Relaxed structures from a DFT study of the reaction O-H* + Hf(NMe2)4 → O-Hf(NMe2)3* + HNMe2 (first ligand exchange) on hydroxylated monoclinic HfO2(-111), with 2.3 terminal OH and 2.3 bridging OH per nm²

They can include metastable forms and reference structures, such as a clean host or a free molecule. Learned potentials proposed many of the starting structures, and made any amorphous part.

A slab (C8H36Hf37N4O78), relaxed in r2SCAN+rVV10 with the first 45 atoms held:
163
Lattice="11.8704 0 0 -4.9449 11.0328 0 0 0 32.5" pbc="T T F"
H 5.751 0.775 6.004
H 0.148 4.439 6
H 6.411 8.122 6.001
O 6.536 0.742 6.556
O 0.933 4.409 6.553
O 7.196 8.091 6.554
H 7.313 2.317 6.789
H 1.708 5.995 6.787
H -3.897 9.674 6.787
O 7.827 3.063 7.194
O 2.221 6.74 7.193
O -3.384 10.418 7.194
O 10.59 0.437 7.717
O 4.985 4.115 7.717
O -0.62 7.793 7.717
O 4.18 0.523 7.891
O -1.425 4.201 7.891
O 4.84 7.878 7.891
O 1.743 1.992 8.309
Hf 9.5 2.307 8.263
O 8.008 5.67 8.308
Hf 3.895 5.984 8.263
O 2.403 9.348 8.307
Hf -1.71 9.662 8.263
Hf 6.26 0.164 8.485
O 8.253 0.694 8.528
Hf 3.756 2.563 8.468
Hf 0.655 3.841 8.484
O 2.648 4.372 8.528
Hf -1.849 6.241 8.467
Hf 6.92 7.519 8.484
O -2.957 8.05 8.527
Hf 4.416 9.918 8.467
Hf 0.508 0.409 8.787
Hf 6.774 4.087 8.787
Hf 1.168 7.764 8.787
O 5.817 2.115 9.188
O 0.213 5.793 9.187
O 6.478 9.47 9.187
O -0.555 2.245 9.378
O 5.71 5.923 9.378
O 0.105 9.6 9.378
O 8.502 3.201 9.729
O 2.897 6.879 9.728
O -2.708 10.556 9.728
O 3.702 2.768 10.427
O -1.904 6.466 10.441
O 4.37 10.132 10.427
O 6.607 0.142 10.793
O 1.01 3.835 10.783
O 7.296 7.516 10.806
O 0.205 0.291 10.945
O 6.474 3.985 10.937
O 0.861 7.662 10.953
Hf 5.496 1.975 11.286
Hf -0.129 5.673 11.322
Hf 6.161 9.326 11.282
Hf -0.267 2.285 11.528
Hf 6.004 5.972 11.536
O 4.224 0.412 11.606
O -1.395 4.085 11.561
O 4.879 7.769 11.553
Hf 0.377 9.638 11.622
O 9.636 1.667 11.703
O 4.031 5.368 11.686
Hf 2.904 7.182 11.748
O -1.593 9.032 11.705
Hf -2.681 10.853 11.748
Hf 8.513 3.492 11.75
Hf 8.354 0.114 11.966
Hf 2.759 3.813 11.956
Hf -2.808 7.443 12.035
O 1.782 1.796 12.325
O 2.42 9.163 12.349
O 8.034 5.471 12.364
O 7.225 1.947 12.496
O 1.631 5.638 12.508
O -3.971 9.317 12.549
O 4.555 2.997 12.828
O 5.17 10.26 12.842
O -1.073 6.618 12.902
O -0.239 2.653 13.536
O 6.023 6.341 13.563
O 0.329 9.873 13.665
O 8.819 3.488 13.893
O 3.232 7.206 13.899
O 2.438 3.695 14.038
O -2.334 10.9 13.954
O 8.039 0.007 14.065
O -3.154 7.372 14.161
Hf 1.489 1.722 14.444
Hf 7.737 5.361 14.491
Hf 2.11 9.039 14.471
O 0.184 0.176 14.714
Hf -3.603 9.374 14.7
O 5.594 1.419 14.841
Hf 7.598 1.934 14.786
Hf 4.503 3.249 14.776
Hf 2.001 5.615 14.777
Hf 5.132 10.584 14.779
O 6.512 3.784 14.925
O 0.013 5.064 14.871
Hf -1.253 3.454 15.03
Hf -1.116 6.845 15.004
O 0.924 7.441 14.975
O 6.336 8.815 14.99
Hf 5.027 7.168 15.059
Hf -0.617 10.923 15.299
O 9.689 1.559 15.405
O 4.094 5.279 15.389
O 3.252 1.762 15.518
O 9.483 5.251 15.542
O 3.931 9.014 15.542
O -1.623 8.884 15.605
O 0.434 2.648 16.091
O 6.694 6.323 16.083
O 1.23 10.1 16.057
H 0.977 3.39 16.472
H 1.742 10.82 16.495
O 1.838 4.896 16.702
H 7.237 6.87 16.736
O -3.479 10.064 16.707
O 7.393 1.43 16.751
H -4.169 10.639 17.043
H 2.689 4.819 17.142
H 8.229 1.401 17.224
H 0.53 8.48 17.227
N -0.955 6.958 17.346
H 6.329 9.181 17.383
H 2.189 1.082 17.585
H 1.158 6.876 17.552
N -1.022 10.845 17.644
H -0.291 5.003 17.779
C 0.331 7.557 17.771
Hf -2.132 8.799 17.795
H -2.058 5.229 17.853
C 3.109 0.943 18.143
H 3.67 1.883 18.065
C -1.097 5.687 18.072
H 5.682 7.721 18.118
N 7.798 7.827 18.093
C 6.493 8.468 18.187
H 5.685 0.767 18.375
H 0.829 10.042 18.373
C 0.163 10.882 18.535
H 7.123 5.944 18.812
H 0.351 7.755 18.847
C 7.796 6.763 19.104
H 2.871 0.808 19.204
H -1.014 5.834 19.156
H 6.346 8.975 19.153
H 8.787 6.35 19.256
H -3.522 10.063 19.572
H -0.16 10.855 19.582
N -1.838 8.791 19.833
H 7.447 7.141 20.075
C -2.894 9.634 20.367
H -0.279 7.589 20.577
C -1.044 8.283 20.921
H -2.494 10.487 20.935
H -3.569 9.077 21.034
H -0.537 9.09 21.475
H -1.669 7.743 21.649

A slab (C8H36Hf37N4O78), relaxed in r2SCAN+rVV10 with the first 45 atoms held:
163
Lattice="11.8704 0 0 -4.9449 11.0328 0 0 0 32.5" pbc="T T F"
H 5.751 0.775 6.004
H 0.148 4.439 6
H 6.411 8.122 6.001
O 6.536 0.742 6.556
O 0.933 4.409 6.553
O 7.196 8.091 6.554
H 7.313 2.317 6.789
H 1.708 5.995 6.787
H -3.897 9.674 6.787
O 7.827 3.063 7.194
O 2.221 6.74 7.193
O -3.384 10.418 7.194
O 10.59 0.437 7.717
O 4.985 4.115 7.717
O -0.62 7.793 7.717
O 4.18 0.523 7.891
O -1.425 4.201 7.891
O 4.84 7.878 7.891
O 1.743 1.992 8.309
Hf 9.5 2.307 8.263
O 8.008 5.67 8.308
Hf 3.895 5.984 8.263
O 2.403 9.348 8.307
Hf -1.71 9.662 8.263
Hf 6.26 0.164 8.485
O 8.253 0.694 8.528
Hf 3.756 2.563 8.468
Hf 0.655 3.841 8.484
O 2.648 4.372 8.528
Hf -1.849 6.241 8.467
Hf 6.92 7.519 8.484
O -2.957 8.05 8.527
Hf 4.416 9.918 8.467
Hf 0.508 0.409 8.787
Hf 6.774 4.087 8.787
Hf 1.168 7.764 8.787
O 5.817 2.115 9.188
O 0.213 5.793 9.187
O 6.478 9.47 9.187
O -0.555 2.245 9.378
O 5.71 5.923 9.378
O 0.105 9.6 9.378
O 8.502 3.201 9.729
O 2.897 6.879 9.728
O -2.708 10.556 9.728
O 3.702 2.768 10.427
O -1.904 6.466 10.441
O 4.37 10.132 10.427
O 6.607 0.142 10.793
O 1.01 3.835 10.783
O 7.296 7.516 10.807
O 0.205 0.291 10.946
O 6.474 3.985 10.938
O 0.861 7.662 10.953
Hf 5.496 1.975 11.286
Hf -0.129 5.673 11.322
Hf 6.161 9.326 11.282
Hf -0.267 2.286 11.527
Hf 6.004 5.972 11.536
O 4.224 0.412 11.606
O -1.395 4.085 11.561
O 4.879 7.769 11.553
Hf 0.377 9.638 11.622
O 9.636 1.667 11.703
O 4.031 5.368 11.687
Hf 2.904 7.182 11.748
O -1.593 9.032 11.705
Hf -2.681 10.853 11.747
Hf 8.513 3.492 11.75
Hf 8.355 0.114 11.966
Hf 2.759 3.813 11.956
Hf -2.808 7.443 12.035
O 1.783 1.796 12.325
O 2.419 9.163 12.349
O 8.034 5.471 12.364
O 7.225 1.947 12.496
O 1.631 5.638 12.508
O -3.971 9.317 12.549
O 4.555 2.997 12.828
O 5.17 10.259 12.843
O -1.073 6.617 12.902
O -0.238 2.654 13.536
O 6.023 6.343 13.562
O 0.329 9.875 13.665
O 8.82 3.488 13.893
O 3.232 7.206 13.9
O 2.439 3.695 14.039
O -2.333 10.9 13.954
O 8.039 0.008 14.065
O -3.153 7.373 14.161
Hf 1.491 1.721 14.444
Hf 7.736 5.362 14.492
Hf 2.11 9.039 14.471
O 0.185 0.177 14.713
Hf -3.603 9.375 14.699
O 5.594 1.419 14.841
Hf 7.598 1.934 14.785
Hf 4.503 3.25 14.776
Hf 2.001 5.616 14.777
Hf 5.132 10.584 14.78
O 6.513 3.784 14.925
O 0.013 5.064 14.872
Hf -1.253 3.454 15.029
Hf -1.115 6.843 15.003
O 0.924 7.442 14.976
O 6.337 8.817 14.994
Hf 5.028 7.168 15.06
Hf -0.615 10.923 15.298
O 9.689 1.559 15.406
O 4.095 5.279 15.389
O 3.252 1.762 15.519
O 9.483 5.25 15.542
O 3.931 9.014 15.542
O -1.622 8.883 15.606
O 0.434 2.648 16.092
O 6.696 6.325 16.08
O 1.231 10.101 16.056
H 0.977 3.388 16.473
H 1.743 10.822 16.493
O 1.84 4.904 16.704
H 7.239 6.881 16.732
O -3.472 10.074 16.704
O 7.393 1.429 16.751
H -4.158 10.656 17.035
H 2.692 4.828 17.143
H 8.229 1.398 17.224
H 0.509 8.498 17.229
N -0.954 6.956 17.344
H 6.342 9.224 17.409
H 1.161 6.905 17.546
H 2.196 1.085 17.594
N -1.017 10.846 17.649
H -0.256 5.018 17.791
H -2.028 5.206 17.838
C 0.323 7.571 17.771
Hf -2.131 8.801 17.789
C 3.118 0.948 18.147
H 3.68 1.886 18.06
C -1.08 5.684 18.071
H 5.675 7.742 18.077
N 7.793 7.828 18.072
C 6.494 8.476 18.183
H 5.682 0.773 18.39
H 0.841 10.049 18.367
C 0.169 10.881 18.539
H 7.082 5.96 18.792
H 0.343 7.765 18.847
C 7.79 6.753 19.072
H 2.887 0.819 19.21
H -1.019 5.835 19.157
H 8.771 6.306 19.184
H 6.346 8.944 19.168
H -3.506 10.074 19.542
H -0.154 10.839 19.586
N -1.845 8.777 19.827
H 7.486 7.129 20.058
C -2.899 9.63 20.347
H -0.301 7.565 20.581
C -1.077 8.249 20.922
H -2.5 10.474 20.928
H -3.597 9.079 20.996
H -0.587 9.045 21.506
H -1.717 7.69 21.623

A slab (C8H36Hf37N4O78), relaxed in r2SCAN+rVV10 with the first 45 atoms held:
163
Lattice="11.8704 0 0 -4.9449 11.0328 0 0 0 32.5" pbc="T T F"
H 5.751 0.775 6.004
H 0.148 4.439 6
H 6.411 8.122 6.001
O 6.536 0.742 6.556
O 0.933 4.409 6.553
O 7.196 8.091 6.554
H 7.313 2.317 6.789
H 1.708 5.995 6.787
H -3.897 9.674 6.787
O 7.827 3.063 7.194
O 2.221 6.74 7.193
O -3.384 10.418 7.194
O 10.59 0.437 7.717
O 4.985 4.115 7.717
O -0.62 7.793 7.717
O 4.18 0.523 7.891
O -1.425 4.201 7.891
O 4.84 7.878 7.891
O 1.743 1.992 8.309
Hf 9.5 2.307 8.263
O 8.008 5.67 8.308
Hf 3.895 5.984 8.263
O 2.403 9.348 8.307
Hf -1.71 9.662 8.263
Hf 6.26 0.164 8.485
O 8.253 0.694 8.528
Hf 3.756 2.563 8.468
Hf 0.655 3.841 8.484
O 2.648 4.372 8.528
Hf -1.849 6.241 8.467
Hf 6.92 7.519 8.484
O -2.957 8.05 8.527
Hf 4.416 9.918 8.467
Hf 0.508 0.409 8.787
Hf 6.774 4.087 8.787
Hf 1.168 7.764 8.787
O 5.817 2.115 9.188
O 0.213 5.793 9.187
O 6.478 9.47 9.187
O -0.555 2.245 9.378
O 5.71 5.923 9.378
O 0.105 9.6 9.378
O 8.502 3.201 9.729
O 2.897 6.879 9.728
O -2.708 10.556 9.728
O 3.698 2.756 10.422
O -1.905 6.477 10.448
O 4.371 10.131 10.435
O 6.611 0.134 10.789
O 1.004 3.835 10.783
O 7.296 7.518 10.807
O 0.206 0.284 10.947
O 6.477 3.987 10.937
O 0.862 7.667 10.949
Hf 5.499 1.966 11.279
Hf -0.141 5.678 11.333
Hf 6.165 9.327 11.293
Hf -0.268 2.28 11.522
Hf 6.004 5.975 11.526
O 4.224 0.41 11.628
O -1.393 4.084 11.574
O 4.877 7.777 11.574
Hf 0.386 9.638 11.611
O 9.635 1.664 11.686
Hf 8.512 3.481 11.746
O 4.025 5.376 11.681
Hf 2.897 7.188 11.741
O -1.587 9.03 11.704
Hf -2.687 10.836 11.755
Hf 2.754 3.819 11.94
Hf 8.357 0.11 11.987
Hf -2.805 7.451 12.055
O 1.78 1.781 12.327
O 8.045 5.475 12.359
O 2.425 9.163 12.359
O 7.225 1.934 12.484
O 1.621 5.653 12.502
O -3.969 9.299 12.572
O 4.564 3.012 12.798
O -1.077 6.625 12.931
O 5.201 10.297 12.865
O -0.243 2.614 13.534
O 6.029 6.336 13.542
O 0.349 9.868 13.653
O 8.808 3.469 13.868
O 3.189 7.216 13.901
O 2.43 3.712 14
O -2.359 10.877 13.971
O 3.082 11.024 14.094
O -3.137 7.367 14.213
Hf 1.473 1.716 14.449
Hf 7.74 5.34 14.458
Hf 2.093 9.038 14.498
Hf 4.514 3.282 14.731
O 5.621 1.45 14.842
Hf 7.631 1.939 14.802
Hf 1.994 5.606 14.78
Hf -3.582 9.332 14.798
Hf 5.153 10.572 14.812
O 0.254 0.12 14.932
O 6.516 3.806 14.916
O 0.016 5.073 14.892
Hf -1.255 3.433 15.031
Hf 4.995 7.176 15.009
O 6.32 8.78 14.965
Hf -1.122 6.837 15.061
O 0.924 7.435 15.115
Hf -0.62 10.969 15.217
O 9.722 1.534 15.333
O 4.116 5.294 15.348
O 3.263 1.81 15.427
O 9.487 5.193 15.471
O -1.514 8.961 15.629
O 3.92 9.013 15.554
O 0.438 2.675 16.069
O 6.648 6.325 16.097
O 1.173 10.102 16.091
H 1.001 3.403 16.457
H 7.195 7.013 16.498
H 1.744 10.726 16.566
O 1.952 4.775 16.657
O 7.569 1.735 16.794
O -3.621 9.075 16.889
H 2.818 4.718 17.068
H 1.627 0.453 17.207
H 6.775 1.98 17.276
N 3.728 0.085 17.45
N -1.405 6.78 17.423
H 7.436 9.202 17.384
H 1.422 8.038 17.55
H 2.576 1.869 17.636
H 8.986 5.26 17.641
H 0.624 6.176 17.577
C 2.477 0.792 17.798
H -0.538 4.879 17.764
H 4.87 1.82 17.86
H 8.371 6.901 17.878
Hf -1.565 8.938 17.911
C -0.347 5.942 17.985
C -2.643 6.25 18.037
H 5.717 0.269 18.179
C 4.76 0.78 18.221
C 1.472 8.429 18.565
H 2.215 9.244 18.558
H 2.244 0.633 18.858
N 0.179 8.903 19.021
H -4.374 10.288 19.016
H -0.301 6.041 19.078
H -2.512 6.153 19.12
H 1.867 7.639 19.223
H 4.477 0.854 19.278
N -2.781 9.014 19.587
H 6.987 8.706 19.664
C -4.13 9.512 19.743
C 0.345 9.479 20.343
H 1.124 10.256 20.344
H -1.505 7.688 20.627
C -2.475 8.174 20.736
H -0.58 9.931 20.698
H -4.272 9.965 20.735
H -3.232 7.386 20.865
H 0.659 8.72 21.078
H -2.459 8.757 21.668

A slab (C8H36Hf37N4O78), relaxed in r2SCAN+rVV10 with the first 45 atoms held:
163
Lattice="11.8704 0 0 -4.9449 11.0328 0 0 0 32.5" pbc="T T F"
H 5.751 0.775 6.004
H 0.148 4.439 6
H 6.411 8.122 6.001
O 6.536 0.742 6.556
O 0.933 4.409 6.553
O 7.196 8.091 6.554
H 7.313 2.317 6.789
H 1.708 5.995 6.787
H -3.897 9.674 6.787
O 7.827 3.063 7.194
O 2.221 6.74 7.193
O -3.384 10.418 7.194
O 10.59 0.437 7.717
O 4.985 4.115 7.717
O -0.62 7.793 7.717
O 4.18 0.523 7.891
O -1.425 4.201 7.891
O 4.84 7.878 7.891
O 1.743 1.992 8.309
Hf 9.5 2.307 8.263
O 8.008 5.67 8.308
Hf 3.895 5.984 8.263
O 2.403 9.348 8.307
Hf -1.71 9.662 8.263
Hf 6.26 0.164 8.485
O 8.253 0.694 8.528
Hf 3.756 2.563 8.468
Hf 0.655 3.841 8.484
O 2.648 4.372 8.528
Hf -1.849 6.241 8.467
Hf 6.92 7.519 8.484
O -2.957 8.05 8.527
Hf 4.416 9.918 8.467
Hf 0.508 0.409 8.787
Hf 6.774 4.087 8.787
Hf 1.168 7.764 8.787
O 5.817 2.116 9.188
O 0.213 5.793 9.187
O 6.478 9.47 9.187
O -0.556 2.245 9.378
O 5.71 5.923 9.378
O 0.104 9.6 9.378
O 8.502 3.201 9.728
O 2.897 6.879 9.728
O -2.708 10.556 9.728
O 3.701 2.762 10.425
O -1.902 6.456 10.43
O 4.365 10.137 10.45
O 6.629 0.137 10.808
O 1.007 3.833 10.774
O 7.269 7.528 10.803
O 0.203 0.29 10.947
O 6.468 3.979 10.946
O 0.869 7.66 10.938
Hf 5.505 1.969 11.292
Hf -0.115 5.656 11.286
Hf 6.126 9.352 11.339
Hf -0.269 2.275 11.533
Hf 0.396 9.637 11.542
O 4.222 0.412 11.604
O -1.384 4.093 11.593
Hf 5.995 5.974 11.577
O 4.873 7.763 11.586
O 9.637 1.666 11.695
Hf 8.511 3.491 11.738
O 4.026 5.364 11.698
O -1.6 9.044 11.668
Hf -2.699 10.853 11.742
Hf 2.914 7.175 11.755
Hf 8.403 0.09 12.046
Hf 2.758 3.797 11.957
Hf -2.854 7.48 11.975
O 1.77 1.799 12.327
O 8.041 5.486 12.316
O 2.433 9.145 12.373
O 7.249 1.943 12.499
O 1.63 5.635 12.498
O -3.989 9.308 12.566
O 4.532 2.998 12.812
O -1.057 6.694 12.832
O 5.203 10.257 12.957
O -0.284 2.556 13.548
O 6.025 6.323 13.618
O 0.363 9.862 13.573
O 8.806 3.532 13.88
O 3.202 7.19 13.946
O -2.389 10.896 13.9
O 2.416 3.654 14.047
O 8.022 -0.001 14.145
O -3.172 7.361 14.088
Hf 1.466 1.705 14.469
Hf 7.744 5.361 14.451
Hf 2.134 9.036 14.497
O 5.571 1.378 14.643
O -0.009 5.087 14.687
Hf 7.566 1.96 14.758
Hf 4.479 3.2 14.769
Hf 1.982 5.603 14.757
Hf -1.102 6.885 14.788
Hf -3.592 9.316 14.76
O 0.236 0.116 14.853
O 6.477 3.777 14.877
Hf -1.266 3.492 15.001
O 0.899 7.454 15.03
Hf -0.597 10.846 15.012
Hf 5.148 10.643 15.062
Hf 4.963 7.113 15.202
O 6.341 8.744 15.333
O 9.61 1.65 15.446
O 4.035 5.2 15.365
O -1.582 8.935 15.395
O -2.326 5.325 15.531
O 3.901 9.009 15.522
O 3.255 1.665 15.568
O 0.429 2.749 16.032
O 6.832 6.258 16.055
O 1.066 10.096 16.109
H 0.94 3.52 16.425
H 1.535 10.892 16.469
O 7.092 1.537 16.695
O 1.641 4.963 16.688
H 7.306 6.378 16.94
O -3.658 9.413 16.914
H -2.208 7.498 17.185
H 7.809 1.57 17.332
H 2.411 4.865 17.253
H -2.785 9.258 17.287
H 0.591 0.516 17.424
H 2.618 7.061 17.362
N 5.6 10.623 17.36
N 4.752 7.162 17.517
H 3.481 10.48 17.568
H 11.111 1.593 17.746
H 3.239 8.662 17.723
H 4.132 5.157 17.823
Hf 6.475 8.57 17.801
C 11.492 0.582 17.904
H 5.863 5.375 17.91
C 3.395 7.609 17.909
H -2.079 6.026 18.137
C -2.467 7.052 18.146
C 4.35 10.889 18.082
H 9.162 0.942 18.174
C 4.917 5.842 18.161
N 7.971 7.091 18.387
H -1.909 7.598 18.927
H 11.616 0.435 18.986
H 3.218 7.4 18.969
H 4.37 10.502 19.106
H 4.832 5.933 19.249
H 7.873 5.222 19.398
C 7.744 6.297 19.593
N 6.215 8.935 19.794
H -3.597 9.43 19.781
H 6.745 6.453 19.993
H 4.201 8.553 20.256
H 8.463 6.565 20.379
C 7.428 9.354 20.474
C 5.135 8.826 20.743
H -4.565 10.341 20.944
H 7.714 8.646 21.266
H 4.966 9.77 21.285
H 5.353 8.06 21.506

A slab (C6H29Hf37N3O78), relaxed in r2SCAN+rVV10 with the first 45 atoms held:
153
Lattice="11.8704 0 0 -4.9449 11.0328 0 0 0 32.5" pbc="T T F"
H 5.751 0.775 6.004
H 0.148 4.439 6
H 6.411 8.122 6.001
O 6.536 0.742 6.556
O 0.933 4.409 6.553
O 7.196 8.091 6.554
H 7.313 2.317 6.789
H 1.708 5.995 6.787
H -3.897 9.674 6.787
O 7.827 3.063 7.194
O 2.221 6.74 7.193
O -3.384 10.418 7.194
O 10.59 0.437 7.717
O 4.985 4.115 7.717
O -0.62 7.793 7.717
O 4.18 0.523 7.891
O -1.425 4.201 7.891
O 4.84 7.878 7.891
O 1.743 1.992 8.309
Hf 9.5 2.307 8.263
O 8.008 5.67 8.308
Hf 3.895 5.984 8.263
O 2.403 9.348 8.307
Hf -1.71 9.662 8.263
Hf 6.26 0.164 8.485
O 8.253 0.694 8.528
Hf 3.756 2.563 8.468
Hf 0.655 3.841 8.484
O 2.648 4.372 8.528
Hf -1.849 6.241 8.467
Hf 6.92 7.519 8.484
O -2.957 8.05 8.527
Hf 4.416 9.918 8.467
Hf 0.508 0.409 8.787
Hf 6.774 4.087 8.787
Hf 1.168 7.764 8.787
O 5.817 2.115 9.188
O 0.213 5.793 9.187
O 6.478 9.47 9.187
O -0.555 2.245 9.378
O 5.71 5.923 9.378
O 0.105 9.6 9.378
O 8.502 3.201 9.729
O 2.897 6.879 9.728
O -2.708 10.556 9.728
O 3.697 2.756 10.429
O -1.909 6.452 10.439
O 4.363 10.117 10.433
O 6.607 0.145 10.789
O 1.006 3.824 10.788
O 7.286 7.508 10.804
O 0.208 0.291 10.941
O 6.473 3.98 10.936
O 0.865 7.663 10.948
Hf 5.493 1.972 11.287
Hf -0.129 5.668 11.318
Hf 6.159 9.329 11.294
Hf -0.269 2.275 11.532
Hf 6.001 5.962 11.537
O 4.222 0.414 11.627
O -1.385 4.083 11.606
O 4.885 7.772 11.609
Hf 0.386 9.638 11.602
O 9.623 1.676 11.664
Hf 8.511 3.488 11.746
O 4.019 5.366 11.664
Hf 2.901 7.181 11.743
O -1.585 9.033 11.698
Hf -2.687 10.842 11.754
Hf 8.359 0.118 11.974
Hf 2.756 3.807 11.96
Hf -2.814 7.45 12.026
O 1.776 1.783 12.348
O 8.037 5.467 12.363
O 2.429 9.16 12.353
O 7.225 1.943 12.5
O 1.631 5.638 12.501
O -3.966 9.306 12.533
O 4.562 3.017 12.826
O 5.211 10.358 12.841
O -1.063 6.64 12.882
O -0.279 2.533 13.561
O 5.981 6.218 13.569
O 0.36 9.897 13.636
O 8.797 3.482 13.892
O 3.206 7.203 13.901
O 2.42 3.684 14.038
O -2.393 10.883 13.981
O -3.165 7.331 14.144
O 3.095 11.027 14.075
Hf 1.468 1.693 14.479
Hf 7.73 5.344 14.486
Hf 2.1 9.044 14.488
O 6.25 8.75 14.73
O 5.597 1.424 14.802
Hf 7.593 1.926 14.796
Hf 4.503 3.258 14.773
O 0.001 5.042 14.794
Hf 1.986 5.604 14.774
Hf -3.654 9.292 14.764
Hf 5.138 10.566 14.8
O 0.23 0.098 14.994
Hf -1.269 3.435 15.03
O 6.516 3.782 15.004
Hf -1.103 6.821 14.962
Hf 4.989 7.155 15.018
O 0.922 7.434 14.998
Hf -0.622 10.925 15.208
O 9.67 1.56 15.419
O 4.062 5.264 15.4
O 3.257 1.774 15.507
O 9.488 5.237 15.532
O -1.52 8.922 15.465
O 3.923 9.017 15.564
O 0.423 2.689 16.092
O 6.675 6.392 16.102
O 1.176 10.09 16.084
H 0.95 3.445 16.468
H 7.188 7.132 16.489
H 1.701 10.833 16.483
O 7.362 1.359 16.748
O 1.772 4.941 16.713
O -3.797 8.774 16.751
H 1.627 0.382 17.245
H 8.192 1.319 17.231
H 2.615 4.855 17.166
N -0.985 6.93 17.311
H 0.495 8.469 17.372
N -1.27 10.82 17.509
Hf -2.072 8.788 17.585
H 1.107 6.863 17.701
H 2.69 1.655 17.828
C 2.483 0.584 17.894
H -0.656 4.931 17.934
H -2.362 5.436 17.883
C 0.25 7.52 17.868
C -1.351 5.762 18.12
H 5.129 1.187 18.197
C 4.752 0.185 18.434
H 0.65 10.53 18.379
H 2.184 0.346 18.924
H 0.155 7.677 18.953
H -1.305 6.004 19.189
H 7.371 8.041 19.153
H 4.38 0.201 19.465
N -2.512 8.593 19.588
C 8.035 8.161 20.012
H 8.078 7.2 20.546
H -0.661 9.113 20.452
C -1.659 8.777 20.742
H 7.574 8.891 20.694
H -1.543 7.845 21.317
H -2.071 9.528 21.433

A slab (C6H29Hf37N3O78), relaxed in r2SCAN+rVV10 with the first 45 atoms held:
153
Lattice="11.8704 0 0 -4.9449 11.0328 0 0 0 32.5" pbc="T T F"
H 5.751 0.775 6.004
H 0.148 4.439 6
H 6.411 8.122 6.001
O 6.536 0.742 6.556
O 0.933 4.409 6.553
O 7.196 8.091 6.554
H 7.313 2.317 6.789
H 1.708 5.995 6.787
H -3.897 9.674 6.787
O 7.827 3.063 7.194
O 2.221 6.74 7.193
O -3.384 10.418 7.194
O 10.59 0.437 7.717
O 4.985 4.115 7.717
O -0.62 7.793 7.717
O 4.18 0.523 7.891
O -1.425 4.201 7.891
O 4.84 7.878 7.891
O 1.743 1.992 8.309
Hf 9.5 2.307 8.263
O 8.008 5.67 8.308
Hf 3.895 5.984 8.263
O 2.403 9.348 8.307
Hf -1.71 9.662 8.263
Hf 6.26 0.164 8.485
O 8.253 0.694 8.528
Hf 3.756 2.563 8.468
Hf 0.655 3.841 8.484
O 2.648 4.372 8.528
Hf -1.849 6.241 8.467
Hf 6.92 7.519 8.484
O -2.957 8.05 8.527
Hf 4.416 9.918 8.467
Hf 0.508 0.409 8.787
Hf 6.774 4.087 8.787
Hf 1.168 7.764 8.787
O 5.817 2.115 9.188
O 0.213 5.793 9.187
O 6.478 9.47 9.187
O -0.555 2.245 9.378
O 5.71 5.923 9.378
O 0.105 9.6 9.378
O 8.502 3.201 9.729
O 2.897 6.879 9.728
O -2.708 10.556 9.728
O 3.697 2.755 10.428
O -1.908 6.456 10.439
O 4.363 10.122 10.434
O 6.609 0.144 10.79
O 1.006 3.824 10.786
O 7.287 7.51 10.804
O 0.207 0.291 10.942
O 6.474 3.981 10.936
O 0.865 7.664 10.947
Hf 5.497 1.971 11.285
Hf -0.13 5.668 11.317
Hf 6.157 9.331 11.295
Hf -0.269 2.276 11.532
Hf 6.002 5.964 11.537
O 4.224 0.413 11.626
O -1.387 4.083 11.598
O 4.885 7.772 11.605
Hf 0.387 9.638 11.603
O 9.624 1.676 11.672
Hf 8.511 3.489 11.747
O 4.02 5.364 11.664
Hf 2.902 7.178 11.741
O -1.584 9.033 11.7
Hf -2.686 10.842 11.754
Hf 8.358 0.119 11.982
Hf 2.755 3.806 11.956
Hf -2.815 7.45 12.027
O 1.777 1.782 12.346
O 8.037 5.47 12.361
O 2.429 9.158 12.353
O 7.225 1.944 12.503
O 1.63 5.638 12.498
O -3.966 9.307 12.535
O 4.562 3.012 12.821
O 5.204 10.352 12.845
O -1.062 6.639 12.883
O -0.266 2.555 13.557
O 5.983 6.222 13.568
O 0.365 9.9 13.641
O 8.796 3.496 13.895
O 3.208 7.199 13.898
O 2.423 3.686 14.033
O -2.386 10.884 13.98
O -3.16 7.333 14.145
O 3.08 11.02 14.089
Hf 1.468 1.695 14.475
Hf 7.733 5.346 14.487
Hf 2.11 9.036 14.481
O 6.257 8.745 14.739
O 5.601 1.429 14.83
Hf 7.616 1.933 14.809
Hf 4.503 3.262 14.763
O 0.003 5.043 14.797
Hf 1.987 5.604 14.772
Hf -3.651 9.293 14.765
Hf 5.137 10.563 14.805
O 0.235 0.096 14.986
Hf -1.268 3.434 15.034
O 6.513 3.786 14.996
Hf -1.1 6.819 14.962
Hf 4.992 7.154 15.022
O 0.924 7.434 14.998
Hf -0.621 10.93 15.2
O 9.689 1.542 15.348
O 4.063 5.263 15.402
O 3.256 1.779 15.503
O 9.491 5.241 15.535
O -1.512 8.926 15.472
O 3.923 9.005 15.564
O 0.424 2.687 16.091
O 6.674 6.386 16.107
O 1.192 10.089 16.094
H 0.951 3.442 16.469
H 7.187 7.126 16.496
H 1.756 10.783 16.493
O 1.774 4.939 16.712
O 7.487 1.559 16.793
O -3.788 8.772 16.756
H 1.618 0.36 17.221
H 2.619 4.858 17.162
H 6.694 1.828 17.261
N -0.978 6.931 17.317
H 0.496 8.476 17.391
N -1.27 10.834 17.501
Hf -2.064 8.785 17.585
H 1.119 6.866 17.675
H 2.652 1.648 17.818
C 2.464 0.573 17.878
H -0.647 4.929 17.932
H -2.353 5.432 17.883
C 0.261 7.515 17.869
C -1.343 5.758 18.122
H 4.974 1.265 18.321
H 0.677 10.642 18.335
C 4.717 0.202 18.453
H 2.16 0.326 18.904
H 0.181 7.647 18.958
H -1.295 5.995 19.192
H 7.336 8.342 19.177
H 4.363 0.098 19.486
N -2.49 8.647 19.598
C 8.012 8.403 20.033
H -0.593 8.965 20.463
H 7.933 7.463 20.599
H 7.652 9.209 20.69
C -1.624 8.753 20.752
H -1.619 7.825 21.345
H -1.95 9.559 21.427
